Relaxed structures: bilayer GaSiTe3

The layers stand free in vacuum.

One layer alone (2 Ga, 2 Si and 6 Te atoms), relaxed in r2SCAN+rVV10:
10
Lattice="6.8826 0 0 -3.4413 5.9605 0 0 0 25.92" pbc="T T F"
Te 2.425 0 14.729
Te -1.213 2.101 14.729
Te 2.229 3.86 14.729
Si 0 0 15.366
Ga 3.441 1.987 16.517
Ga 0 3.974 16.517
Si 0 0 17.665
Te 4.458 0 18.304
Te 1.212 2.1 18.304
Te -2.229 3.86 18.304
